Relaxed surfaces of Zn3Sn4O7 (Cmc21)

Miller indices refer to the conventional cell with roughly a = 32.9 Å, b = 5.6 Å, c = 5.2 Å. A slab's termination, or an adsorbate's site, needn't be the most stable one. Unless it was free, the lattice is the bulk crystal's, which may come from another functional.

A (100) slab (14 O, 8 Sn and 6 Zn atoms), relaxed in r2SCAN with the first 10 atoms held:
28
Lattice="5.1824 0 0 0 5.5727 0 0 0 27.3147" pbc="T T F"
Sn 0.07 1.207 11.188
Sn 2.662 4.365 11.188
Sn 2.685 1.611 14.497
Sn 0.094 3.962 14.497
O 0.776 2.096 15.139
O 3.367 3.477 15.139
O 3.199 0.851 16.446
O 0.608 4.721 16.446
Zn 5.181 1.035 16.571
Zn 2.59 4.538 16.571
Sn 0.076 1.209 7.145
Sn 2.667 4.363 7.145
O 3.305 0.712 7.648
O 0.713 4.861 7.648
Zn 2.581 1.689 9.162
O 0.577 1.947 9.166
O 3.168 3.626 9.166
Zn 5.173 3.884 9.162
O 3.311 0.7 10.667
O 0.72 4.872 10.667
Zn 2.592 1.753 18.1
Zn 0.001 3.82 18.1
O 0.61 1.934 18.226
O 3.201 3.639 18.226
O 3.371 0.698 19.531
O 0.779 4.875 19.531
Sn 0.103 1.173 20.172
Sn 2.694 4.4 20.172

A (510) slab (42 O, 24 Sn and 18 Zn atoms), relaxed in r2SCAN:
84
Lattice="5.1824 0 0 0 21.4752 0 0 0 26.7798" pbc="T T F"
O 3.449 11.209 6.648
Sn 0.156 10.797 6.751
Sn 0.171 14.79 6.878
Sn 0.295 1.978 7.158
O 3.372 14.556 7.294
O 0.067 4.027 7.411
Zn 2.764 12.692 7.515
O 3.357 1.899 7.648
O 0.716 12.692 7.584
Zn 3.278 3.736 7.944
Sn 0.105 5.821 8.451
O 3.195 5.437 8.675
O 0.693 15.061 8.968
Zn 2.69 14.897 9.07
O 0.849 1.873 9.239
Sn 2.771 1.056 9.482
O 3.287 12.981 9.491
Zn 0.065 13.188 9.458
Sn 2.771 18.221 9.611
O 3.38 2.944 10.286
O 3.279 16.253 10.324
O 0.841 18.046 10.346
O 0.599 4.831 10.44
Zn 2.607 4.782 10.402
Zn 0.096 16.252 10.42
Sn 0.142 2.779 11.026
Sn 2.723 7.972 11.222
O 0.831 12.789 11.168
Sn 2.766 12.03 11.271
Sn 0.169 19.746 11.365
O 3.438 18.949 11.451
O 0.739 7.843 11.841
O 3.213 5.905 11.899
Zn 0.044 6.029 11.98
Zn 2.671 15.56 12.083
O 0.677 15.585 12.223
O 3.419 13.772 12.256
Sn 0.171 13.621 12.983
O 3.348 8.626 13.103
Sn 0.108 9.349 13.136
Zn 2.677 18.581 13.206
O 0.687 18.777 13.209
Sn 2.699 4.68 13.644
O 3.278 16.727 13.571
Zn 0.086 16.922 13.574
O 0.757 5.402 13.676
Sn 2.762 0.407 13.797
O 0.828 0.256 14.524
O 3.268 19.919 14.557
Zn 0.08 19.944 14.696
Zn 2.635 8 14.8
O 3.33 6.185 14.939
O 0.622 8.124 14.881
O 0.846 16.554 15.328
Sn 2.76 15.758 15.414
Sn 0.175 1.998 15.509
O 3.422 1.239 15.612
Sn 0.132 6.057 15.558
Sn 2.733 11.25 15.754
O 3.19 9.197 16.34
Zn 0.016 9.246 16.377
O 3.432 17.458 16.433
Zn 2.687 19.251 16.36
O 0.789 11.085 16.494
O 0.688 19.251 16.456
Sn 0.18 17.283 17.168
Zn 2.656 0.841 17.322
O 0.696 1.048 17.288
Sn 0.18 12.973 17.298
O 3.441 12.156 17.541
Zn 0.098 20.606 17.709
O 3.284 20.443 17.812
O 0.604 8.592 18.104
Sn 2.696 8.208 18.329
Zn 0.686 10.293 18.836
O 0.766 12.13 19.131
O 3.307 1.337 19.196
Zn 0.173 1.336 19.265
O 2.658 10.002 19.369
O 0.781 20.948 19.485
Sn 2.887 12.05 19.622
Sn 2.763 20.713 19.902
Sn 2.747 3.232 20.029
O 0.858 2.82 20.132

A (710) slab (42 O, 24 Sn and 18 Zn atoms), relaxed in r2SCAN with the first 40 atoms held:
84
Lattice="5.1824 0 0 0 25.4463 0 0 0 27.8706" pbc="T T F"
O 0.776 13.804 11.591
Sn 2.685 13.02 11.772
O 0.72 2.586 11.949
Sn 2.662 1.864 12.022
Zn 2.59 16.595 12.062
Zn 2.58 5.383 12.33
O 0.608 16.656 12.275
O 0.577 5.583 12.497
Sn 2.662 8.735 12.498
O 3.367 14.863 12.478
Zn 2.59 19.714 12.679
O 0.608 19.935 12.701
O 3.311 3.66 12.849
Sn 2.685 23.074 12.788
O 0.72 8.79 13.221
Sn 0.094 14.822 13.282
O 3.199 17.961 13.369
Zn 5.181 18.182 13.391
Sn 0.07 3.714 13.572
O 3.168 6.867 13.573
O 0.776 23.033 13.592
Zn 5.171 7.067 13.74
O 3.199 21.24 13.795
Sn 0.07 10.586 14.048
Zn 5.181 21.3 14.008
O 3.311 9.864 14.121
Sn 0.094 24.876 14.298
O 3.367 24.091 14.479
O 0.776 18.076 15.17
Sn 2.685 17.292 15.351
O 0.72 6.857 15.528
Sn 2.662 6.135 15.601
Zn 2.59 20.867 15.641
Zn 2.58 9.654 15.909
O 0.608 20.928 15.854
O 0.577 9.854 16.076
Sn 2.662 13.007 16.077
O 3.367 19.134 16.057
Zn 2.59 23.985 16.258
O 0.608 24.206 16.28
Sn 5.145 16.164 7.057
O 3.306 15.678 7.359
Sn 2.645 4.379 8.931
Zn 2.575 15.349 9.064
O 0.594 15.643 9.057
Sn 2.707 18.763 9.209
O 0.695 4.593 9.62
O 3.183 13.682 9.858
Zn 4.975 14.164 10.018
O 0.772 18.743 9.969
O 3.154 2.681 10.114
O 3.195 16.947 10.222
Zn 4.951 3.157 10.421
Zn 5.17 17.041 10.419
O 3.319 5.608 10.534
Sn 0.054 6.395 10.48
Sn 0.099 20.589 10.714
O 3.37 19.805 10.9
Sn 2.532 1.944 16.29
O 3.305 7.926 16.441
O 0.722 1.828 16.94
O 0.746 13.06 16.862
Sn 0.098 19.098 16.866
O 3.202 22.241 16.962
Zn 0.015 22.465 16.996
Sn 0.075 7.995 17.15
O 3.175 11.117 17.177
O 3.189 0.153 17.331
Zn 5.18 11.33 17.359
Zn 5.169 0.225 17.608
O 3.298 14.085 17.743
Sn 0.053 14.833 17.809
O 0.785 22.359 18.778
Sn 2.691 21.576 18.957
Zn 2.391 24.93 18.965
O 0.738 11.032 19.139
Sn 2.656 10.24 19.166
Zn 2.343 13.436 19.244
O 0.596 25.208 19.39
O 3.359 23.454 19.634
O 0.56 13.916 19.651
O 3.29 12.021 20.063
Sn 0.093 23.497 20.448
Sn 0.049 12.197 20.787

A (310) slab (42 O, 24 Sn and 18 Zn atoms), relaxed in r2SCAN with the first 33 atoms held:
84
Lattice="5.1824 0 0 0 18.3566 0 0 0 28.7573" pbc="T T F"
Sn 0.07 12.029 11.694
O 3.199 4.333 12.101
Zn 2.59 6.216 12.149
Zn 5.181 4.528 12.208
O 0.608 6.411 12.256
Sn 2.662 17.071 12.663
O 3.168 14.932 12.925
Zn 5.171 15.05 13.156
O 0.72 16.84 13.35
Sn 2.685 9.267 13.561
Sn 2.685 2.944 13.665
O 0.776 3.736 13.804
O 3.199 7.186 13.772
Zn 5.181 7.158 13.992
O 0.776 8.916 14.285
Sn 2.662 13.467 14.506
O 3.311 17.478 14.598
O 0.72 14.16 14.721
Sn 0.07 18.171 14.812
O 3.367 4.365 15.034
Zn 2.59 6.123 15.326
O 0.608 6.095 15.547
O 3.367 9.545 15.514
Sn 0.094 10.338 15.653
Sn 0.094 4.014 15.758
O 3.311 14.798 15.968
Zn 2.58 16.588 16.162
O 0.577 16.706 16.394
Sn 0.07 14.566 16.656
O 3.199 6.871 17.063
Zn 2.59 8.753 17.111
Zn 5.181 7.066 17.169
O 0.608 8.948 17.217
O 3.185 1.811 7.094
O 0.583 3.882 7.3
Zn 4.976 2.192 7.498
Zn 2.39 3.477 7.462
Sn 2.641 14.637 7.68
O 3.15 12.604 8.048
O 0.698 14.527 8.419
Sn 2.682 0.399 8.578
Sn 2.68 6.758 8.583
Zn 4.928 12.901 8.621
O 0.763 1.158 8.794
O 3.18 4.669 8.802
Zn 5.178 4.715 8.954
O 0.762 6.452 9.309
Sn 2.64 11.036 9.376
O 0.707 11.709 9.735
O 3.34 15.023 9.657
Sn 0.054 15.791 9.949
O 3.37 1.838 9.989
Zn 2.588 3.591 10.378
O 0.598 3.584 10.55
O 3.36 7.009 10.551
Sn 0.076 7.821 10.716
Sn 0.086 1.495 10.761
O 3.337 12.282 10.952
Zn 2.586 14.066 11.177
O 0.584 14.198 11.424
Sn 2.641 1.253 17.547
O 3.163 17.457 17.887
Zn 5.167 17.571 18.135
O 0.739 0.999 18.319
Sn 2.672 11.825 18.471
Sn 2.675 5.473 18.627
O 3.204 9.729 18.736
O 0.782 6.284 18.777
Zn 5.164 9.697 18.999
O 0.766 11.468 19.26
Sn 2.638 15.89 19.384
O 3.287 1.623 19.498
O 0.71 16.602 19.669
Sn 0.038 2.295 19.854
O 3.355 6.89 20.024
Zn 2.408 8.533 20.018
O 3.374 12.252 20.319
O 0.603 8.63 20.493
Zn 2.328 0.464 20.645
Sn 0.063 12.694 20.743
Sn 0.099 6.624 20.769
O 3.266 17.193 20.89
O 0.545 0.741 21.212
Sn 0.028 17.087 21.634
